Relaxed surfaces of Zr2PtSi2 (C2/m)

Miller indices refer to the conventional cell with roughly a = 10.0 Å, b = 4.0 Å, c = 9.8 Å, beta = 118.0°. A slab's termination, or an adsorbate's site, needn't be the most stable one. Unless it was free, the lattice is the bulk crystal's, which may come from another functional.

A (20-1) slab (4 Pt, 8 Si and 8 Zr atoms), relaxed in r2SCAN:
20
Lattice="3.9678 0 0 1.9839 8.4743 0 0 0 23.5322" pbc="T T F"
Si 3.968 3.871 7.701
Zr 1.984 5.743 7.69
Zr 3.968 0.924 8.092
Si 3.968 7.542 8.4
Pt 1.984 2.889 8.601
Pt 3.968 5.456 9.734
Si 1.984 0.843 10.095
Zr 1.984 7.493 10.674
Zr 3.968 2.59 10.81
Si 1.984 4.656 10.759
Zr 3.968 5.514 12.722
Si 1.984 3.448 12.773
Zr 1.984 0.611 12.858
Si 1.984 7.261 13.438
Pt 3.968 2.647 13.798
Pt 1.984 5.215 14.931
Si 3.968 0.562 15.132
Zr 3.968 7.179 15.44
Zr 1.984 2.361 15.842
Si 3.968 4.232 15.831

A (20-1) slab with O added as an adsorbate (1 O, 8 Pt, 16 Si and 16 Zr atoms), relaxed in r2SCAN with the first 20 atoms held:
41
Lattice="7.9357 0 0 1.9839 8.4743 0 0 0 23.5322" pbc="T T F"
Zr 1.984 5.743 6.44
Zr 5.952 5.743 6.44
Si 3.968 3.871 6.451
Si 7.936 3.871 6.451
Zr 3.968 0.924 6.842
Zr 7.936 0.924 6.842
Si 3.968 7.542 7.15
Si 7.936 7.542 7.15
Pt 1.984 2.889 7.351
Pt 5.952 2.889 7.351
Pt 3.968 5.456 8.484
Pt 7.936 5.456 8.484
Si 1.984 0.843 8.845
Si 5.952 0.843 8.845
Zr 1.984 7.493 9.424
Zr 5.952 7.493 9.424
Si 1.984 4.656 9.509
Si 5.952 4.656 9.509
Zr 3.968 2.59 9.56
Zr 7.936 2.59 9.56
Si 1.985 3.443 11.513
Si 5.95 3.435 11.513
Zr 3.972 5.519 11.487
Zr 7.929 5.512 11.484
Zr 1.988 0.616 11.637
Zr 5.947 0.581 11.567
Si 1.991 7.226 12.192
Si 5.942 7.233 12.197
Pt 7.941 2.655 12.518
Pt 3.961 2.714 12.565
Si 4.09 0.611 13.706
Si 7.814 0.593 13.706
Pt 2.01 5.261 13.752
Pt 5.928 5.255 13.755
Zr 7.928 7.166 14.197
Si 7.965 4.179 14.501
Zr 3.977 7.407 14.473
Zr 5.955 2.393 14.634
Si 3.943 4.218 14.618
Zr 1.989 2.079 14.806
O 1.982 0.378 15.854

A (20-1) slab with O added as an adsorbate (1 O, 8 Pt, 16 Si and 16 Zr atoms), relaxed in r2SCAN with the first 20 atoms held:
41
Lattice="7.9357 0 0 1.9839 8.4743 0 0 0 23.5322" pbc="T T F"
Zr 1.984 5.743 6.44
Zr 5.952 5.743 6.44
Si 3.968 3.871 6.451
Si 7.936 3.871 6.451
Zr 3.968 0.924 6.842
Zr 7.936 0.924 6.842
Si 3.968 7.542 7.15
Si 7.936 7.542 7.15
Pt 1.984 2.889 7.351
Pt 5.952 2.889 7.351
Pt 3.968 5.456 8.484
Pt 7.936 5.456 8.484
Si 1.984 0.843 8.845
Si 5.952 0.843 8.845
Zr 1.984 7.493 9.424
Zr 5.952 7.493 9.424
Si 1.984 4.656 9.509
Si 5.952 4.656 9.509
Zr 3.968 2.59 9.56
Zr 7.936 2.59 9.56
Zr 3.978 5.515 11.419
Zr 7.92 5.519 11.43
Si 2.017 3.437 11.529
Si 5.919 3.437 11.533
Zr 1.963 0.613 11.616
Zr 5.97 0.612 11.62
Si 1.986 7.211 12.17
Si 5.946 7.256 12.204
Pt 3.967 2.625 12.645
Pt 7.937 2.722 12.56
Pt 2.027 5.102 13.615
Pt 5.901 5.114 13.625
Si 7.95 0.498 13.786
Si 3.947 0.557 13.937
Zr 3.972 7.103 14.2
Zr 7.922 7.18 14.194
Si 7.931 4.443 14.596
Zr 1.826 2.314 14.713
Zr 6.111 2.306 14.706
Si 3.966 4.131 14.736
O 7.928 3.121 15.708

A (20-1) slab (8 Pt, 16 Si and 16 Zr atoms), relaxed in r2SCAN with the first 20 atoms held:
40
Lattice="7.9357 0 0 1.9839 8.4743 0 0 0 23.5322" pbc="T T F"
Zr 1.984 5.743 6.44
Zr 5.952 5.743 6.44
Si 3.968 3.871 6.451
Si 7.936 3.871 6.451
Zr 3.968 0.924 6.842
Zr 7.936 0.924 6.842
Si 3.968 7.542 7.15
Si 7.936 7.542 7.15
Pt 1.984 2.889 7.351
Pt 5.952 2.889 7.351
Pt 3.968 5.456 8.484
Pt 7.936 5.456 8.484
Si 1.984 0.843 8.845
Si 5.952 0.843 8.845
Zr 1.984 7.493 9.424
Zr 5.952 7.493 9.424
Si 1.984 4.656 9.509
Si 5.952 4.656 9.509
Zr 3.968 2.59 9.56
Zr 7.936 2.59 9.56
Si 1.983 3.45 11.522
Si 5.95 3.451 11.522
Zr 3.967 5.515 11.471
Zr 7.935 5.515 11.471
Zr 1.982 0.612 11.606
Zr 5.95 0.613 11.606
Si 1.983 7.262 12.186
Si 5.951 7.262 12.186
Pt 3.966 2.651 12.548
Pt 7.934 2.65 12.548
Pt 1.984 5.219 13.684
Pt 5.951 5.218 13.683
Si 3.967 0.565 13.88
Si 7.935 0.565 13.88
Zr 3.966 7.186 14.189
Zr 7.934 7.186 14.188
Zr 1.984 2.365 14.588
Zr 5.952 2.365 14.588
Si 3.967 4.236 14.583
Si 7.935 4.236 14.582
